Relaxed structures: Be2CuGaTe4

In Be2CuGaTe4, one Ga atom in 4 was replaced by Zn or In. All runs used one cell of 32 atoms, in which the atoms and the lattice relaxed.

Zn substituting for Ga in Be2CuGaTe4 (I-42m), 1 in 4, relaxed in r2SCAN (VASP):
{"group": "I-4m2", "cell": {"a": 8.219, "c": 23.565}, "sites": [["Be", "16j", 0.2479, 0.2521, 0.3753], ["Cu", "4e", 0, 0, 0.2511], ["Cu", "4f", 0, 0.5, 0.0013], ["Ga", "2a", 0, 0, 0], ["Ga", "2c", 0, 0.5, 0.25], ["Ga", "2d", 0, 0.5, 0.75], ["Te", "8i", 0, 0.2425, 0.1842], ["Te", "8i", 0, 0.2449, 0.6828], ["Te", "8i", 0, 0.2539, 0.4327], ["Te", "8i", 0, 0.2561, 0.9336], ["Zn", "2b", 0, 0, 0.5]]}

Zn substituting for Ga in Be2CuGaTe4 (I-42m), 1 in 4, relaxed in PBEsol (Quantum ESPRESSO):
{"group": "I-4m2", "cell": {"a": 8.151, "c": 23.405}, "sites": [["Be", "16j", 0.2479, 0.2518, 0.1247], ["Cu", "4e", 0, 0, 0.2512], ["Cu", "4f", 0, 0.5, 0.0013], ["Ga", "2a", 0, 0, 0], ["Ga", "2c", 0, 0.5, 0.25], ["Ga", "2d", 0, 0.5, 0.75], ["Te", "8i", 0, 0.2415, 0.1837], ["Te", "8i", 0, 0.244, 0.6823], ["Te", "8i", 0, 0.2541, 0.4325], ["Te", "8i", 0, 0.2572, 0.9331], ["Zn", "2b", 0, 0, 0.5]]}

In substituting for Ga in Be2CuGaTe4 (I-42m), 1 in 4, relaxed in r2SCAN (VASP):
{"group": "I-4m2", "cell": {"a": 8.299, "c": 23.533}, "sites": [["Be", "16j", 0.2473, 0.2478, 0.1263], ["Cu", "4e", 0, 0, 0.2524], ["Cu", "4f", 0, 0.5, 0.5006], ["Ga", "2a", 0, 0, 0], ["Ga", "2c", 0, 0.5, 0.25], ["Ga", "2d", 0, 0.5, 0.75], ["In", "2b", 0, 0, 0.5], ["Te", "8i", 0, 0.2414, 0.1853], ["Te", "8i", 0, 0.2464, 0.683], ["Te", "8i", 0, 0.2548, 0.9334], ["Te", "8i", 0, 0.266, 0.4295]]}

In substituting for Ga in Be2CuGaTe4 (I-42m), 1 in 4, relaxed in PBEsol (Quantum ESPRESSO):
{"group": "I-4m2", "cell": {"a": 8.233, "c": 23.357}, "sites": [["Be", "16j", 0.2474, 0.2476, 0.1262], ["Cu", "4e", 0, 0, 0.2525], ["Cu", "4f", 0, 0.5, 0.5006], ["Ga", "2a", 0, 0, 0], ["Ga", "2c", 0, 0.5, 0.25], ["Ga", "2d", 0, 0.5, 0.75], ["In", "2b", 0, 0, 0.5], ["Te", "8i", 0, 0.2404, 0.1849], ["Te", "8i", 0, 0.2456, 0.6824], ["Te", "8i", 0, 0.2558, 0.933], ["Te", "8i", 0, 0.2669, 0.4291]]}
